Relaxed structures from a DFT study of the reaction O-H* + O-ZrCl3* → (O)2ZrCl2* + HCl (later ligand exchange; following O-H* + ZrCl4 → O-ZrCl3* + HCl; the grafted Zr is bonded to one O and one OH of the surface) on amorphous InGaZnO4 with 6.9 OH per nm²

They can include metastable forms and reference structures, such as a clean host or a free molecule. Learned potentials proposed many of the starting structures, and made any amorphous part.

A slab (Cl3Ga12H13In12O55Zn12Zr), relaxed in r2SCAN+rVV10 with the first 49 atoms held:
108
Lattice="10.829 0 0 0.3179 10.7511 0 0 0 27.5" pbc="T T F"
H 6.159 1.301 6.038
H 9.985 6.903 6
O 6.706 1.677 6.732
H 1.831 8.44 6.737
O 10.09 6.826 6.95
O 8.868 9.608 7.05
H 6.772 5.285 7.134
O 2.513 8.651 7.381
H 3.297 10.146 7.561
Zn 3.717 7.121 7.902
Zn 6.086 3.032 8.03
O 6.423 4.947 7.963
O 2.601 5.678 8.016
In 7.698 0.346 8.124
Zn 0.766 6.134 8.088
Ga 9.493 8.29 8.071
O 3.888 10.652 8.162
O 5.386 7.717 8.442
O 4.489 2.702 9.114
O 0.259 7.92 9.051
O 1.716 3.176 9.243
Zn 1.709 9.127 9.236
Ga 4.83 9.322 9.173
O 7.258 2.042 9.269
In 2.622 1.39 9.402
H 9.552 5.044 9.396
O 10.501 5.272 9.447
O 6.345 10.305 9.376
O 8.415 7.617 9.45
In 3.377 4.463 9.578
In 6.727 6.307 9.645
O 9.246 10.389 9.787
O 0.994 0.127 9.881
O 3.435 8.629 10.243
In 5.629 1.426 10.6
O 8.09 4.944 10.619
O 4.987 5.459 10.582
Ga 10.218 0.599 10.681
O 9.913 2.411 10.734
Zn 8.079 2.971 10.749
In 10.23 7.105 10.838
In 7.68 9.351 10.783
In 0.573 3.853 10.89
O 3.678 0.929 11.12
O 2.184 5.177 11.183
Zn 4.381 7.154 11.381
O 6.287 7.765 11.385
O 6.467 2.804 11.964
Zn 2.419 8.977 11.968
O 0.559 8.514 11.877
O 6.585 0.073 11.983
O 1.532 2.354 12.112
O 10.396 5.539 12.205
Zn 5.673 4.568 12.292
Ga 8.677 4.981 12.436
O 9.957 0.346 12.519
O 8.757 8.323 12.457
Ga 2.888 1.19 12.86
O 3.308 7.317 12.9
Ga 7.108 7.545 13.069
Ga 10.277 9.342 13.086
O 8.913 3.315 13.203
O 7.186 5.72 13.237
In 2.318 5.42 13.273
O 3.058 10.108 13.315
In 10.755 2.177 13.459
In 6.528 1.256 13.612
O 4.286 4.626 13.682
O 4.444 1.655 13.872
O 5.993 8.432 14.219
Zn 4.081 8.616 14.157
O 1.643 1.341 14.45
O 0.988 4.038 14.527
O 1.275 6.591 14.73
Ga 4.721 3.232 14.772
O 10.769 9.642 14.831
O 6.598 2.956 15
Ga 8.405 3.355 15.009
O 7.342 0.03 15.136
H 1.808 7.292 15.169
Zn 1.845 10.318 15.188
O 9.701 2.073 15.416
O 9.141 4.909 15.604
O 8.401 7.958 15.589
Ga 7.005 9.148 15.592
Ga 0.242 5.339 15.73
O 2.8 8.683 15.657
Zn 9.171 0.292 15.766
H 6.258 5.762 15.849
In 1.556 2.549 16.109
O 3.644 3.182 16.293
Zn 10.325 8.44 16.282
Ga 8.544 6.383 16.562
H 3.116 8.598 16.561
O 6.667 5.931 16.711
H 3.668 4.017 16.79
O 10.392 6.673 16.908
O 1.409 0.663 17
O 5.95 8.879 17.088
O 0.95 4.246 17.159
Cl 3.67 6.217 17.426
O 9.992 10.061 17.378
H 0.64 0.432 17.541
H 0.659 4.398 18.061
Zr 5.738 7.322 18.102
H 9.381 9.96 18.113
Cl 8.098 6.916 18.913
Cl 5.046 7.956 20.284

A slab (Cl3Ga12H13In12O55Zn12Zr), relaxed in r2SCAN+rVV10 with the first 49 atoms held:
108
Lattice="10.829 0 0 0.3179 10.7511 0 0 0 27.5" pbc="T T F"
H 6.159 1.301 6.038
H 9.985 6.903 6
O 6.706 1.677 6.732
H 1.831 8.44 6.737
O 10.09 6.826 6.95
O 8.868 9.608 7.05
H 6.772 5.285 7.134
O 2.513 8.651 7.381
H 3.297 10.146 7.561
Zn 3.717 7.121 7.902
Zn 6.086 3.032 8.03
O 6.423 4.947 7.963
O 2.601 5.678 8.016
In 7.698 0.346 8.124
Zn 0.766 6.134 8.088
Ga 9.493 8.29 8.071
O 3.888 10.652 8.162
O 5.386 7.717 8.442
O 4.489 2.702 9.114
O 0.259 7.92 9.051
O 1.716 3.176 9.243
Zn 1.709 9.127 9.236
Ga 4.83 9.322 9.173
O 7.258 2.042 9.269
In 2.622 1.39 9.402
H 9.552 5.044 9.396
O 10.501 5.272 9.447
O 6.345 10.305 9.376
O 8.415 7.617 9.45
In 3.377 4.463 9.578
In 6.727 6.307 9.645
O 9.246 10.389 9.787
O 0.994 0.127 9.881
O 3.435 8.629 10.243
In 5.629 1.426 10.6
O 8.09 4.944 10.619
O 4.987 5.459 10.582
Ga 10.218 0.599 10.681
O 9.913 2.411 10.734
Zn 8.079 2.971 10.749
In 10.23 7.105 10.838
In 7.68 9.351 10.783
In 0.573 3.853 10.89
O 3.678 0.929 11.12
O 2.184 5.177 11.183
Zn 4.381 7.154 11.381
O 6.287 7.765 11.385
O 6.467 2.804 11.964
Zn 2.419 8.977 11.968
O 0.559 8.509 11.882
O 6.593 0.08 11.979
O 1.536 2.353 12.113
O 10.4 5.539 12.208
Zn 5.675 4.574 12.287
Ga 8.679 4.983 12.433
O 9.965 0.342 12.522
O 8.758 8.322 12.459
Ga 2.892 1.186 12.864
O 3.301 7.316 12.899
Ga 7.105 7.543 13.071
Ga 10.278 9.338 13.092
O 8.912 3.306 13.187
O 7.186 5.719 13.224
In 2.307 5.427 13.272
O 3.053 10.104 13.323
In 10.76 2.173 13.456
In 6.531 1.268 13.607
O 4.263 4.611 13.648
O 4.448 1.654 13.879
O 5.991 8.471 14.188
Zn 4.076 8.601 14.168
O 1.645 1.338 14.454
O 0.982 4.041 14.526
Ga 4.715 3.246 14.758
O 1.279 6.593 14.763
O 10.771 9.627 14.84
O 6.595 2.981 15.019
Ga 8.408 3.355 14.987
O 7.373 0.046 15.11
H 1.816 7.292 15.204
Zn 1.854 10.309 15.195
O 9.707 2.089 15.418
O 9.13 4.934 15.545
O 8.361 7.952 15.58
Ga 6.99 9.182 15.567
Ga 0.239 5.338 15.731
O 2.804 8.662 15.677
Zn 9.189 0.304 15.774
In 1.563 2.556 16.107
O 3.645 3.205 16.285
Zn 10.314 8.456 16.319
Ga 8.571 6.395 16.526
H 3.163 8.587 16.567
H 3.675 4.039 16.785
H 6.418 5.326 16.858
O 10.361 6.671 16.941
O 1.415 0.671 16.996
O 5.911 8.988 17.044
O 0.958 4.262 17.157
O 6.972 5.932 17.368
O 10 10.079 17.385
Cl 4.016 6.199 17.467
H 0.664 0.441 17.56
H 0.679 4.42 18.062
H 9.372 9.928 18.1
Zr 5.884 7.615 18.313
Cl 8.189 7.866 19.12
Cl 4.746 8.346 20.253

A slab (Cl3Ga12H13In12O55Zn12Zr), relaxed in r2SCAN+rVV10 with the first 49 atoms held:
108
Lattice="10.829 0 0 0.3179 10.7511 0 0 0 27.5" pbc="T T F"
H 6.159 1.301 6.038
H 9.985 6.903 6
O 6.706 1.677 6.732
H 1.832 8.44 6.737
O 10.09 6.826 6.95
O 8.868 9.608 7.05
H 6.772 5.285 7.134
O 2.513 8.651 7.381
H 3.297 10.146 7.561
Zn 3.717 7.121 7.902
Zn 6.086 3.032 8.03
O 6.423 4.947 7.963
O 2.601 5.678 8.016
In 7.698 0.346 8.124
Zn 0.766 6.134 8.088
Ga 9.493 8.29 8.071
O 3.888 10.652 8.162
O 5.386 7.717 8.442
O 4.489 2.702 9.114
O 0.259 7.92 9.051
O 1.716 3.176 9.243
Zn 1.709 9.127 9.236
Ga 4.83 9.322 9.173
O 7.258 2.042 9.269
In 2.622 1.39 9.402
H 9.552 5.044 9.396
O 10.501 5.272 9.447
O 8.415 7.617 9.45
O 6.345 10.305 9.376
In 3.377 4.463 9.578
In 6.727 6.307 9.645
O 9.246 10.39 9.787
O 0.994 0.127 9.881
O 3.435 8.628 10.243
In 5.629 1.426 10.6
O 8.09 4.944 10.619
O 4.987 5.459 10.582
Ga 10.218 0.599 10.681
O 9.913 2.411 10.734
Zn 8.079 2.971 10.749
In 10.23 7.105 10.838
In 7.68 9.351 10.783
In 0.573 3.853 10.89
O 3.678 0.929 11.12
O 2.184 5.177 11.183
Zn 4.381 7.154 11.381
O 6.286 7.765 11.385
O 6.467 2.804 11.964
Zn 2.419 8.978 11.968
O 0.542 8.528 11.88
O 6.543 0.063 11.983
Zn 5.712 4.585 12.245
O 10.424 5.537 12.195
O 1.533 2.332 12.27
Ga 8.703 4.987 12.443
O 9.993 0.353 12.534
O 8.73 8.305 12.47
Ga 2.937 1.217 12.834
O 3.296 7.368 12.896
Ga 7.07 7.535 13.067
Ga 10.222 9.345 13.083
O 8.932 3.314 13.174
O 7.184 5.718 13.192
In 2.288 5.452 13.268
O 2.998 10.167 13.329
O 4.256 4.666 13.543
In 6.528 1.272 13.612
In 10.756 2.18 13.622
O 4.401 1.723 13.909
Zn 4.099 8.597 14.206
O 6.004 8.412 14.253
O 1.064 4.036 14.558
Ga 4.787 3.377 14.695
O 1.208 6.595 14.717
O 10.67 9.537 14.845
O 1.425 1.252 14.86
O 6.595 2.999 14.918
Zn 1.745 10.128 14.94
Ga 8.368 3.459 14.983
O 7.757 10.74 14.99
H 1.725 7.31 15.159
O 9.12 5.09 15.348
O 9.573 2.157 15.454
O 2.737 8.6 15.612
Ga 0.181 5.351 15.715
Ga 6.882 9.272 15.652
Zn 9.162 0.354 15.798
O 8.168 8.082 16.141
In 1.884 2.728 16.17
O 3.812 3.617 16.25
Zn 10.193 8.486 16.458
Ga 8.493 6.328 16.633
H 2.96 8.624 16.559
O 5.475 9.826 16.687
H 4.332 3.253 17.003
O 10.319 6.669 16.96
O 0.76 4.188 17.152
O 10.187 10.209 17.358
O 7.253 5.382 17.493
O 2.631 1.252 17.605
H 1.875 0.708 17.873
H 0.826 4.539 18.044
Cl 5.621 2.096 18.117
H 6.722 5.873 18.125
Zr 4.682 10.738 18.13
H 9.741 10.286 18.206
Cl 2.78 9.209 18.647
Cl 5.878 9.973 20.04

A slab (Cl3Ga12H13In12O55Zn12Zr), relaxed in r2SCAN+rVV10 with the first 49 atoms held:
108
Lattice="10.829 0 0 0.3179 10.7511 0 0 0 27.5" pbc="T T F"
H 6.159 1.301 6.038
H 9.985 6.903 6
O 6.706 1.677 6.732
H 1.831 8.44 6.737
O 10.09 6.826 6.95
O 8.868 9.608 7.05
H 6.772 5.285 7.134
O 2.513 8.651 7.381
H 3.297 10.146 7.561
Zn 3.717 7.121 7.902
Zn 6.086 3.032 8.03
O 6.423 4.947 7.963
O 2.601 5.678 8.016
In 7.698 0.346 8.124
Zn 0.766 6.134 8.088
Ga 9.493 8.29 8.071
O 3.888 10.652 8.162
O 5.386 7.717 8.442
O 4.489 2.702 9.114
O 0.259 7.92 9.051
O 1.716 3.176 9.243
Zn 1.709 9.127 9.236
Ga 4.83 9.322 9.173
O 7.258 2.042 9.269
In 2.622 1.39 9.402
H 9.552 5.044 9.396
O 10.501 5.272 9.447
O 6.345 10.305 9.376
O 8.415 7.617 9.45
In 3.377 4.463 9.578
In 6.727 6.307 9.645
O 9.246 10.389 9.787
O 0.994 0.127 9.881
O 3.435 8.629 10.243
In 5.629 1.426 10.6
O 8.09 4.944 10.619
O 4.987 5.459 10.582
Ga 10.218 0.599 10.681
O 9.913 2.411 10.734
Zn 8.079 2.971 10.749
In 10.23 7.105 10.838
In 7.68 9.351 10.783
In 0.573 3.853 10.89
O 3.678 0.929 11.12
O 2.184 5.177 11.183
Zn 4.381 7.154 11.381
O 6.287 7.765 11.385
O 6.467 2.804 11.964
Zn 2.419 8.977 11.968
O 0.558 8.522 11.858
O 6.561 0.073 11.982
O 10.431 5.542 12.203
O 1.527 2.364 12.275
Zn 5.695 4.584 12.269
Ga 8.705 4.993 12.426
O 8.756 8.31 12.429
O 10.004 0.356 12.538
Ga 2.91 1.227 12.826
O 3.266 7.351 12.883
Ga 7.109 7.546 13.085
Ga 10.253 9.336 13.058
O 8.939 3.325 13.167
O 7.202 5.719 13.21
In 2.246 5.449 13.274
O 2.967 10.183 13.317
In 6.448 1.246 13.621
In 10.765 2.2 13.639
O 4.231 4.674 13.577
O 4.362 1.722 13.903
O 5.954 8.46 14.155
Zn 4.07 8.574 14.182
O 0.979 4.052 14.607
Ga 4.72 3.353 14.716
O 1.185 6.65 14.717
O 10.714 9.575 14.817
O 1.458 1.318 14.873
O 6.538 2.986 14.925
Ga 8.304 3.429 14.933
Zn 1.8 10.196 14.963
O 7.218 0.012 15.12
H 1.739 7.319 15.181
O 9.44 2.05 15.403
O 9.118 4.947 15.503
O 8.312 7.997 15.539
Zn 9.044 0.208 15.646
O 2.79 8.668 15.644
Ga 6.867 9.133 15.627
Ga 0.195 5.41 15.767
In 1.727 2.744 16.333
O 3.777 3.436 16.3
Zn 10.231 8.467 16.379
Ga 8.408 6.382 16.463
H 3.141 8.721 16.543
H 10.157 2.105 16.845
H 3.897 4.242 16.816
O 10.201 6.686 16.957
O 5.695 8.921 16.984
O 1.266 4.653 17.167
O 6.89 5.932 17.285
O 9.987 10.193 17.339
O 10.88 2.003 17.53
H 6.385 6.726 17.508
H 5.65 9.648 17.612
Cl 2.678 0.9 17.947
H 0.883 4.767 18.043
Zr 0.214 0.172 18.471
Cl 1.594 8.72 18.619
Cl 10.185 0.592 20.618

A slab (Cl2Ga12H12In12O55Zn12Zr), relaxed in r2SCAN+rVV10 with the first 49 atoms held:
106
Lattice="10.829 0 0 0.3179 10.7511 0 0 0 27.5" pbc="T T F"
H 6.159 1.301 6.038
H 9.985 6.903 6
O 6.706 1.677 6.732
H 1.831 8.44 6.737
O 10.09 6.826 6.95
O 8.868 9.608 7.05
H 6.772 5.285 7.134
O 2.513 8.651 7.381
H 3.297 10.146 7.561
Zn 3.717 7.121 7.902
Zn 6.086 3.032 8.03
O 6.423 4.947 7.963
O 2.601 5.678 8.016
In 7.698 0.346 8.124
Zn 0.766 6.134 8.088
Ga 9.493 8.29 8.071
O 3.888 10.652 8.162
O 5.386 7.717 8.442
O 4.489 2.702 9.114
O 0.259 7.92 9.051
O 1.716 3.176 9.243
Zn 1.709 9.127 9.236
Ga 4.83 9.322 9.173
O 7.258 2.042 9.269
In 2.622 1.39 9.402
H 9.552 5.044 9.396
O 10.501 5.272 9.447
O 6.345 10.305 9.376
O 8.415 7.617 9.45
In 3.377 4.463 9.578
In 6.727 6.307 9.645
O 9.246 10.389 9.787
O 0.994 0.127 9.881
O 3.435 8.629 10.243
In 5.629 1.426 10.6
O 8.09 4.944 10.619
O 4.987 5.459 10.582
Ga 10.218 0.599 10.681
O 9.913 2.411 10.734
Zn 8.079 2.971 10.749
In 10.23 7.105 10.838
In 7.68 9.351 10.783
In 0.573 3.853 10.89
O 3.678 0.929 11.12
O 2.184 5.177 11.183
Zn 4.381 7.154 11.381
O 6.287 7.765 11.385
O 6.467 2.804 11.964
Zn 2.419 8.977 11.968
O 0.558 8.561 11.793
O 6.667 0.151 11.971
O 1.4 2.139 12.217
Zn 5.846 4.627 12.174
O 10.42 5.515 12.209
O 8.756 8.245 12.411
O 9.782 0.339 12.555
Ga 8.753 4.872 12.566
Ga 2.894 1.206 12.776
O 3.266 7.379 12.9
O 8.874 3.102 13.045
Ga 7.103 7.491 13.033
Ga 10.226 9.298 13.013
O 7.262 5.693 13.248
In 2.44 5.409 13.275
In 7.443 1.467 13.39
O 2.938 10.198 13.361
O 4.432 4.7 13.481
In 10.707 2.238 13.655
O 3.761 1.977 14.244
O 5.993 8.28 14.23
Zn 4.095 8.59 14.221
O 1.172 3.967 14.29
Ga 4.946 3.376 14.616
O 10.799 9.27 14.727
O 7.799 10.605 14.76
O 6.659 2.843 14.922
Zn 1.771 10.119 15.038
O 0.925 1.182 15.232
O 9.337 4.851 15.177
O 2.011 6.047 15.343
O 9.356 1.959 15.369
Ga 6.899 9.223 15.548
Zn 9.517 10.727 15.473
H 2.151 6.966 15.643
In 2.337 2.656 15.773
Ga 8.193 3.441 15.817
Ga 0.389 5.051 15.782
O 2.904 8.714 15.767
O 8.295 8.081 16.002
H 3.7 4.826 16.114
O 4.035 3.917 16.203
Ga 8.687 6.319 16.172
H 3.48 9.018 16.489
Zn 10.373 8.528 16.593
O 10.445 6.609 16.727
O 5.52 9.543 16.669
O 7.407 5.108 16.778
O 0.677 3.527 16.85
H 6.528 5.304 17.112
O 10.442 10.415 17.136
H 5.559 10.369 17.16
Zr 10.573 1.684 17.266
O 8.683 2.738 17.524
Cl 2.467 1.068 17.718
H 8.501 3.166 18.366
Cl 10.512 1.808 19.669

A slab (Cl2Ga12H12In12O55Zn12Zr), relaxed in r2SCAN+rVV10 with the first 49 atoms held:
106
Lattice="10.829 0 0 0.3179 10.7511 0 0 0 27.5" pbc="T T F"
H 6.159 1.301 6.038
H 9.985 6.903 6
O 6.706 1.677 6.732
H 1.831 8.44 6.737
O 10.09 6.826 6.95
O 8.868 9.608 7.05
H 6.772 5.285 7.134
O 2.513 8.651 7.381
H 3.297 10.146 7.561
Zn 3.717 7.121 7.902
Zn 6.086 3.032 8.03
O 6.423 4.947 7.963
O 2.601 5.678 8.016
In 7.698 0.346 8.124
Zn 0.766 6.134 8.088
Ga 9.493 8.29 8.071
O 3.888 10.652 8.162
O 5.386 7.717 8.442
O 4.489 2.702 9.114
O 0.259 7.92 9.051
O 1.716 3.176 9.243
Zn 1.709 9.127 9.236
Ga 4.83 9.322 9.173
O 7.258 2.042 9.269
In 2.622 1.39 9.402
H 9.552 5.044 9.396
O 10.501 5.272 9.447
O 6.345 10.305 9.376
O 8.415 7.617 9.45
In 3.377 4.463 9.578
In 6.727 6.307 9.645
O 9.246 10.389 9.787
O 0.994 0.127 9.881
O 3.435 8.629 10.243
In 5.629 1.426 10.6
O 8.09 4.944 10.619
O 4.987 5.459 10.582
Ga 10.218 0.599 10.681
O 9.913 2.411 10.734
Zn 8.079 2.971 10.749
In 10.23 7.105 10.838
In 7.68 9.351 10.783
In 0.573 3.853 10.89
O 3.678 0.929 11.12
O 2.184 5.177 11.183
Zn 4.381 7.154 11.381
O 6.287 7.765 11.385
O 6.467 2.804 11.964
Zn 2.419 8.977 11.968
O 0.562 8.518 11.867
O 6.589 0.083 11.976
O 1.541 2.362 12.214
O 10.409 5.536 12.206
Zn 5.68 4.581 12.287
Ga 8.685 4.982 12.438
O 8.763 8.312 12.418
O 9.989 0.356 12.526
Ga 2.916 1.225 12.855
O 3.287 7.339 12.9
Ga 7.117 7.554 13.093
Ga 10.244 9.339 13.052
O 8.913 3.3 13.178
O 7.183 5.725 13.207
In 2.276 5.443 13.279
O 3.026 10.15 13.301
In 10.759 2.185 13.542
In 6.521 1.268 13.605
O 4.243 4.633 13.634
O 4.424 1.689 13.888
O 5.983 8.529 14.143
Zn 4.096 8.589 14.177
O 0.966 4.081 14.548
O 1.576 1.314 14.681
Ga 4.737 3.293 14.757
O 1.23 6.646 14.755
O 10.756 9.607 14.793
Zn 1.825 10.192 14.925
O 6.583 2.966 14.981
Ga 8.373 3.386 14.98
O 7.382 0.057 15.093
H 1.776 7.316 15.223
O 9.659 2.125 15.443
O 8.332 7.973 15.416
O 9.101 4.976 15.467
Ga 6.96 9.2 15.573
Zn 9.181 0.324 15.748
Ga 0.162 5.421 15.737
O 2.826 8.697 15.673
In 1.571 2.711 16.186
O 3.688 3.251 16.297
Zn 10.206 8.465 16.266
Ga 8.396 6.405 16.428
H 3.183 8.759 16.569
H 3.871 3.942 16.944
O 10.194 6.717 16.933
O 5.855 8.992 16.988
O 1.036 4.501 17.165
O 6.898 6.013 17.308
O 10.041 10.117 17.354
H 6.405 6.828 17.481
O 1.164 1.383 17.695
H 5.935 9.657 17.677
H 0.634 4.582 18.035
Zr 0.242 0.028 18.594
Cl 2.091 8.942 18.875
Cl 10.045 0.906 20.554

A slab (Cl2Ga12H12In12O55Zn12Zr), relaxed in r2SCAN+rVV10 with the first 49 atoms held:
106
Lattice="10.829 0 0 0.3179 10.7511 0 0 0 27.5" pbc="T T F"
H 6.159 1.301 6.038
H 9.985 6.903 6
O 6.706 1.677 6.732
H 1.831 8.44 6.737
O 10.09 6.826 6.95
O 8.868 9.608 7.05
H 6.772 5.285 7.134
O 2.513 8.651 7.381
H 3.297 10.146 7.561
Zn 3.717 7.121 7.902
Zn 6.086 3.032 8.03
O 6.423 4.947 7.963
O 2.601 5.678 8.016
In 7.698 0.346 8.124
Zn 0.766 6.134 8.088
Ga 9.493 8.29 8.071
O 3.888 10.652 8.162
O 5.386 7.717 8.442
O 4.489 2.702 9.114
O 0.259 7.92 9.051
O 1.716 3.176 9.243
Zn 1.709 9.127 9.236
Ga 4.83 9.322 9.173
O 7.258 2.042 9.269
In 2.622 1.39 9.402
H 9.552 5.044 9.396
O 10.501 5.272 9.447
O 6.345 10.305 9.376
O 8.415 7.617 9.45
In 3.377 4.463 9.578
In 6.727 6.307 9.645
O 9.246 10.389 9.787
O 0.994 0.127 9.881
O 3.435 8.629 10.243
In 5.629 1.426 10.6
O 8.09 4.944 10.619
O 4.987 5.459 10.582
Ga 10.218 0.599 10.681
O 9.913 2.411 10.734
Zn 8.079 2.971 10.749
In 10.23 7.105 10.838
In 7.68 9.351 10.783
In 0.573 3.853 10.89
O 3.678 0.929 11.12
O 2.184 5.177 11.183
Zn 4.381 7.154 11.381
O 6.287 7.765 11.385
O 6.467 2.804 11.964
Zn 2.419 8.977 11.968
O 0.574 8.486 11.875
O 6.561 0.072 11.979
O 1.531 2.301 12.133
Zn 5.754 4.602 12.222
O 10.41 5.54 12.202
O 9.982 0.324 12.534
Ga 8.713 4.939 12.502
O 8.75 8.303 12.464
Ga 2.914 1.207 12.863
O 3.266 7.344 12.903
Ga 7.089 7.523 13.057
Ga 10.268 9.304 13.058
O 7.2 5.713 13.197
O 8.913 3.293 13.305
In 2.345 5.436 13.29
O 3.093 10.114 13.303
In 10.763 2.211 13.481
O 4.329 4.705 13.544
In 6.522 1.312 13.588
O 4.399 1.768 13.926
Zn 4.116 8.554 14.199
O 6.029 8.31 14.304
O 1.026 4.062 14.373
O 1.607 1.277 14.571
Ga 4.866 3.408 14.678
O 10.799 9.468 14.809
O 6.636 3.002 14.918
Zn 1.863 10.158 14.962
O 7.639 10.717 14.955
Ga 8.432 3.428 15.229
Zn 9.134 0.137 15.406
O 9.729 1.982 15.37
O 9.211 5.138 15.353
O 1.925 6.125 15.37
H 2.112 7.033 15.678
Ga 6.86 9.223 15.699
O 2.927 8.743 15.765
In 1.958 2.782 15.905
Ga 0.27 5.249 15.865
O 3.822 3.715 16.22
O 8.307 8.217 16.195
H 3.636 4.666 16.293
H 3.534 9.034 16.469
Ga 8.669 6.45 16.592
Zn 10.27 8.75 16.682
O 5.446 9.51 16.798
O 10.482 6.819 16.881
O 0.432 3.688 17.001
O 8.387 3.02 17.166
O 10.162 10.684 17.237
H 5.569 10.238 17.414
Zr 10.133 1.927 17.558
O 7.483 5.565 17.625
Cl 1.883 1.074 17.75
H 7.991 3.73 17.706
H 7.034 6.106 18.28
Cl 9.747 2.171 19.887

A slab (Cl2Ga12H12In12O55Zn12Zr), relaxed in r2SCAN+rVV10 with the first 49 atoms held:
106
Lattice="10.829 0 0 0.3179 10.7511 0 0 0 27.5" pbc="T T F"
H 6.159 1.301 6.038
H 9.985 6.903 6
O 6.706 1.677 6.732
H 1.832 8.44 6.737
O 10.09 6.826 6.95
O 8.868 9.608 7.05
H 6.772 5.285 7.134
O 2.513 8.651 7.381
H 3.297 10.146 7.561
Zn 3.717 7.121 7.902
Zn 6.086 3.032 8.03
O 6.423 4.947 7.963
O 2.601 5.678 8.016
In 7.698 0.346 8.124
Zn 0.766 6.134 8.088
Ga 9.493 8.29 8.071
O 3.888 10.652 8.162
O 5.386 7.717 8.442
O 4.489 2.702 9.114
O 0.259 7.92 9.051
O 1.716 3.176 9.243
Zn 1.709 9.127 9.236
Ga 4.83 9.322 9.173
O 7.258 2.042 9.269
In 2.622 1.39 9.402
H 9.552 5.044 9.396
O 10.501 5.272 9.447
O 8.415 7.617 9.45
O 6.345 10.305 9.376
In 3.377 4.463 9.578
In 6.727 6.307 9.645
O 9.246 10.39 9.787
O 0.994 0.127 9.881
O 3.435 8.628 10.243
In 5.629 1.426 10.6
O 8.09 4.944 10.619
O 4.987 5.459 10.582
Ga 10.218 0.599 10.681
O 9.913 2.411 10.734
Zn 8.079 2.971 10.749
In 10.23 7.105 10.838
In 7.68 9.351 10.783
In 0.573 3.853 10.89
O 3.678 0.929 11.12
O 2.184 5.177 11.183
Zn 4.381 7.154 11.381
O 6.286 7.765 11.385
O 6.467 2.804 11.964
Zn 2.419 8.978 11.968
O 0.562 8.517 11.868
O 6.589 0.082 11.976
O 1.54 2.362 12.211
O 10.41 5.537 12.206
Zn 5.682 4.582 12.285
Ga 8.686 4.982 12.437
O 8.763 8.311 12.419
O 9.988 0.354 12.527
Ga 2.914 1.225 12.856
O 3.285 7.339 12.899
Ga 7.117 7.553 13.092
Ga 10.245 9.338 13.055
O 8.914 3.299 13.175
O 7.185 5.725 13.208
In 2.276 5.443 13.279
O 3.028 10.149 13.302
In 10.759 2.183 13.539
In 6.519 1.267 13.605
O 4.245 4.636 13.631
O 4.424 1.692 13.888
O 5.983 8.524 14.146
Zn 4.096 8.588 14.174
O 0.969 4.079 14.548
O 1.58 1.313 14.672
Ga 4.742 3.298 14.755
O 1.239 6.642 14.763
O 10.76 9.605 14.796
Zn 1.83 10.192 14.93
O 6.585 2.965 14.981
Ga 8.376 3.383 14.977
O 7.379 0.054 15.091
H 1.784 7.311 15.232
O 9.66 2.121 15.44
O 8.334 7.973 15.42
O 9.107 4.973 15.465
Ga 6.959 9.198 15.574
Zn 9.177 0.321 15.745
Ga 0.166 5.417 15.74
O 2.834 8.698 15.677
In 1.584 2.707 16.18
O 3.692 3.266 16.294
Zn 10.207 8.463 16.269
Ga 8.398 6.4 16.423
H 3.203 8.762 16.568
H 3.861 3.975 16.926
O 10.195 6.712 16.933
O 5.848 9.001 16.987
O 1.038 4.49 17.166
O 6.894 6.002 17.291
O 10.031 10.118 17.355
H 6.401 6.815 17.47
O 1.187 1.355 17.672
H 5.942 9.658 17.682
H 0.643 4.57 18.04
Zr 0.24 0.027 18.585
Cl 2.046 8.911 18.891
Cl 10.057 0.962 20.528
